Relaxed structures: Fd-3m LaRh2(110) on Im-3m W(110)

1 cell of LaRh2(110) on 6 of W(110), with [1-10] along [1-1-1]; the film is strained by +1.4% and +1.4% in the plane and −1.2% along its normal. The learned potential PET-MAD placed the film on the substrate, for up to three pairs of terminations. DFT then relaxed up to 6 Å on each side of the interface, with the rest of the substrate held and the rest of the film rigid, and the same atoms of each slab alone.

The interface (10 La, 20 Rh and 36 W atoms), relaxed in r2SCAN+rVV10:
66
Lattice="-5.4713 0 0 0 -7.7376 0 0 0 38.4" pbc="T T F"
W -4.559 -6.445 6.863
W -1.823 -6.445 6.863
W -5.47 -3.866 6.863
W -2.735 -3.866 6.863
W -3.647 -1.287 6.863
W -0.911 -1.287 6.863
W -5.47 -7.736 9.014
W -2.734 -7.736 9.014
W -3.646 -5.157 9.014
W -0.911 -5.157 9.014
W -4.558 -2.578 9.014
W -1.823 -2.578 9.014
W -4.559 -6.448 11.242
W -1.824 -6.448 11.242
W -2.736 -3.869 11.242
W 0 -3.869 11.242
W -3.647 -1.29 11.242
W -0.912 -1.29 11.242
W -3.647 -5.159 13.478
W -0.911 -5.159 13.475
W -4.562 -2.581 13.478
W -1.825 -2.58 13.47
W -5.469 0 13.47
W -2.731 0.001 13.478
W -1.814 -6.453 15.7
W -4.564 -6.448 15.723
W -2.728 -3.871 15.723
W -0.006 -3.866 15.701
W -3.646 -1.29 15.68
W -0.91 -1.291 15.747
W -3.645 -5.161 17.91
W -0.91 -5.162 17.938
W -4.504 -2.561 17.89
W -2.788 -0.02 17.888
W -1.801 -2.541 17.973
W -0.018 -0.043 17.975
Rh -1.947 -6.633 19.87
Rh -5.332 -3.702 19.866
Rh -3.621 -1.292 20.091
Rh -0.889 -1.296 20.468
La -4.813 -6.406 20.923
La -2.457 -3.92 20.915
Rh -2.179 -7.323 22.314
Rh -5.056 -3.056 22.314
Rh -3.606 -5.188 23.533
Rh -0.872 -5.194 23.569
La -2.232 -2.24 23.631
La -4.963 -0.403 23.614
Rh -2.237 -7.124 24.911
Rh -4.972 -3.256 24.912
La -4.971 -6.143 26.243
La -2.235 -4.24 26.243
Rh -3.601 -1.326 26.243
Rh -0.869 -1.318 26.242
Rh -2.234 -7.104 27.61
Rh -4.971 -3.281 27.607
La -2.235 -2.273 28.788
La -4.972 -0.374 28.787
Rh -3.599 -5.189 28.97
Rh -0.867 -5.192 28.974
Rh -2.233 -7.093 30.276
Rh -4.965 -3.292 30.274
Rh -3.582 -1.337 31.34
Rh -0.844 -1.315 31.336
La -4.967 -6.444 31.545
La -2.236 -3.906 31.576

The strained slab of Fd-3m LaRh2(110) alone (10 La and 20 Rh atoms), relaxed in r2SCAN+rVV10:
30
Lattice="-5.4713 0 0 0 -7.7376 0 0 0 25.6" pbc="T T F"
Rh -2.207 -7.017 6.895
Rh -4.947 -3.396 6.895
La -4.952 -6.335 7.65
La -2.216 -4.085 7.652
Rh -3.582 -1.339 8.163
Rh -0.848 -1.34 8.164
Rh -2.216 -7.104 9.423
Rh -4.951 -3.312 9.422
La -2.215 -2.341 10.645
La -4.95 -0.338 10.646
Rh -3.583 -5.208 10.655
Rh -0.847 -5.207 10.655
Rh -2.214 -7.142 12.034
Rh -4.95 -3.274 12.035
La -4.949 -6.16 13.366
La -2.213 -4.257 13.366
Rh -3.579 -1.343 13.366
Rh -0.847 -1.335 13.365
Rh -2.212 -7.121 14.733
Rh -4.949 -3.298 14.729
La -2.213 -2.291 15.911
La -4.949 -0.392 15.91
Rh -3.577 -5.207 16.093
Rh -0.845 -5.209 16.097
Rh -2.211 -7.11 17.398
Rh -4.943 -3.31 17.397
Rh -3.559 -1.355 18.463
Rh -0.822 -1.332 18.459
La -4.944 -6.461 18.668
La -2.213 -3.923 18.699

The interface (10 La, 20 Rh and 36 W atoms), relaxed in r2SCAN+rVV10:
66
Lattice="-5.4713 0 0 0 -7.7376 0 0 0 40.32" pbc="T T F"
W -4.559 -6.445 7.425
W -1.823 -6.445 7.425
W -5.47 -3.866 7.425
W -2.735 -3.866 7.425
W -3.647 -1.287 7.425
W -0.911 -1.287 7.425
W -5.47 -7.736 9.576
W -2.734 -7.736 9.576
W -3.646 -5.157 9.576
W -0.911 -5.157 9.576
W -4.558 -2.578 9.576
W -1.823 -2.578 9.576
W -4.559 -6.448 11.804
W -1.824 -6.448 11.804
W -2.736 -3.869 11.804
W 0 -3.869 11.804
W -3.647 -1.29 11.804
W -0.912 -1.29 11.804
W -2.744 -7.737 14.046
W -0.008 -7.735 14.033
W -3.649 -5.159 14.033
W -0.91 -5.163 14.037
W -4.562 -2.575 14.037
W -1.823 -2.58 14.038
W -4.564 -6.452 16.319
W -1.851 -6.464 16.274
W -5.458 -3.867 16.256
W -2.733 -3.867 16.261
W -3.655 -1.272 16.259
W -0.926 -1.278 16.285
W -0.971 -5.165 18.419
W -1.827 -2.559 18.438
W -4.525 -2.547 18.426
W -0.016 -7.702 18.496
W -3.64 -5.189 18.526
W -2.78 -0.032 18.642
Rh -0.069 -3.966 20.356
Rh -4.403 -6.441 20.737
Rh -1.649 -6.371 20.657
La -0.318 -1.229 21.311
La -2.903 -3.54 21.359
Rh -3.048 -0.453 22.445
Rh -0.233 -4.77 22.714
La -3.03 -5.583 23.888
Rh -4.398 -2.567 23.853
Rh -1.652 -2.554 23.853
La -0.306 -7.376 24.009
Rh -0.305 -4.437 25.25
Rh -3.047 -0.649 25.184
Rh -4.412 -6.428 26.536
Rh -1.673 -6.436 26.537
La -3.043 -3.515 26.537
La -0.307 -1.612 26.537
Rh -0.309 -4.474 27.832
Rh -3.046 -0.646 27.897
La -0.315 -7.416 29.153
La -3.051 -5.409 29.203
Rh -4.392 -2.586 29.271
Rh -1.699 -2.59 29.272
Rh -0.307 -4.517 30.432
Rh -3.042 -0.672 30.577
Rh -4.42 -6.452 31.663
Rh -1.661 -6.451 31.664
La -0.304 -1.584 31.894
La -3.04 -4.029 32.34
Rh -0.293 -4.317 32.941

The strained slab of Fd-3m LaRh2(110) alone (10 La and 20 Rh atoms), relaxed in r2SCAN+rVV10:
30
Lattice="-5.4713 0 0 0 -7.7376 0 0 0 25.92" pbc="T T F"
Rh -0.344 -4.361 6.515
La -3.091 -4.051 7.17
La -0.352 -1.642 7.658
Rh -1.715 -6.453 7.847
Rh -4.465 -6.45 7.85
Rh -3.092 -0.711 8.928
Rh -0.357 -4.503 9.058
La -0.358 -7.429 10.334
La -3.093 -5.433 10.319
Rh -4.459 -2.59 10.257
Rh -1.726 -2.59 10.257
Rh -0.358 -4.522 11.645
Rh -3.093 -0.669 11.614
Rh -1.722 -6.454 12.97
Rh -4.461 -6.446 12.969
La -3.092 -3.533 12.97
La -0.356 -1.63 12.97
Rh -0.357 -4.492 14.265
Rh -3.094 -0.665 14.33
La -0.364 -7.434 15.586
La -3.099 -5.427 15.636
Rh -4.441 -2.605 15.704
Rh -1.748 -2.608 15.705
Rh -0.356 -4.535 16.865
Rh -3.09 -0.691 17.01
Rh -4.468 -6.471 18.096
Rh -1.709 -6.469 18.097
La -0.353 -1.602 18.327
La -3.089 -4.047 18.773
Rh -0.342 -4.336 19.374

The interface (10 La, 20 Rh and 36 W atoms), relaxed in r2SCAN+rVV10:
66
Lattice="-5.4713 0 0 0 -7.7376 0 0 0 38.4" pbc="T T F"
W -4.559 -6.445 6.609
W -1.823 -6.445 6.609
W -5.47 -3.866 6.609
W -2.735 -3.866 6.609
W -3.647 -1.287 6.609
W -0.911 -1.287 6.609
W -5.47 -7.736 8.76
W -2.734 -7.736 8.76
W -3.646 -5.157 8.76
W -0.911 -5.157 8.76
W -4.558 -2.578 8.76
W -1.823 -2.578 8.76
W -4.559 -6.448 10.988
W -1.824 -6.448 10.988
W -2.736 -3.869 10.988
W 0 -3.869 10.988
W -3.647 -1.29 10.988
W -0.912 -1.29 10.988
W -3.649 -5.158 13.216
W -0.913 -5.159 13.22
W -4.567 -2.573 13.228
W -1.83 -2.575 13.216
W -5.466 -0.004 13.216
W -2.73 -0.006 13.228
W -4.54 -6.463 15.44
W -1.811 -6.458 15.432
W -2.758 -3.854 15.44
W -0.016 -3.859 15.432
W -3.649 -1.289 15.498
W -0.914 -1.29 15.511
W -0.914 -5.158 17.543
W -3.65 -5.158 17.57
W -1.868 -2.55 17.668
W -5.433 -0.03 17.668
W -2.671 -7.664 17.773
W -4.631 -2.653 17.771
Rh -3.658 -1.29 19.757
Rh -0.922 -1.286 19.778
La -4.986 -6.213 20.329
La -2.329 -4.099 20.332
Rh -2.259 -7.202 21.332
Rh -5.066 -3.11 21.334
Rh -3.665 -5.155 22.742
Rh -0.929 -5.158 22.757
La -2.301 -2.172 22.801
La -5.032 -0.403 22.799
Rh -2.302 -7.127 24.003
Rh -5.035 -3.185 24.004
La -5.035 -6.109 25.376
La -2.299 -4.206 25.376
Rh -3.665 -1.292 25.376
Rh -0.933 -1.284 25.375
Rh -2.3 -7.091 26.708
Rh -5.036 -3.222 26.707
Rh -3.671 -5.158 28.096
Rh -0.932 -5.156 28.098
La -2.304 -2.309 28.092
La -5.042 -0.271 28.09
Rh -2.301 -7.032 29.353
Rh -5.033 -3.284 29.356
Rh -3.669 -1.288 30.597
Rh -0.938 -1.29 30.598
La -5.035 -6.319 31.129
La -2.304 -3.999 31.131
Rh -2.291 -7.032 31.845
Rh -5.035 -3.273 31.844

The strained slab of Fd-3m LaRh2(110) alone (10 La and 20 Rh atoms), relaxed in r2SCAN+rVV10:
30
Lattice="-5.4713 0 0 0 -7.7376 0 0 0 25.6" pbc="T T F"
La -2.076 -3.884 6.943
La -4.813 -6.369 6.964
Rh -3.4 -1.445 7.189
Rh -0.662 -1.108 7.194
Rh -2.285 -7.011 8.203
Rh -5.019 -3.281 8.202
Rh -3.685 -5.157 9.516
Rh -0.95 -5.137 9.515
La -2.323 -2.232 9.713
La -5.06 -0.327 9.71
Rh -2.321 -7.062 10.875
Rh -5.057 -3.233 10.876
La -5.058 -6.1 12.251
La -2.322 -4.197 12.251
Rh -3.688 -1.284 12.251
Rh -0.956 -1.276 12.25
Rh -2.323 -7.083 13.583
Rh -5.059 -3.213 13.582
Rh -3.694 -5.15 14.971
Rh -0.955 -5.148 14.973
La -2.327 -2.3 14.967
La -5.065 -0.262 14.965
Rh -2.324 -7.024 16.228
Rh -5.056 -3.275 16.231
Rh -3.692 -1.28 17.472
Rh -0.961 -1.282 17.473
La -5.058 -6.311 18.004
La -2.327 -3.991 18.006
Rh -2.314 -7.023 18.72
Rh -5.058 -3.264 18.719
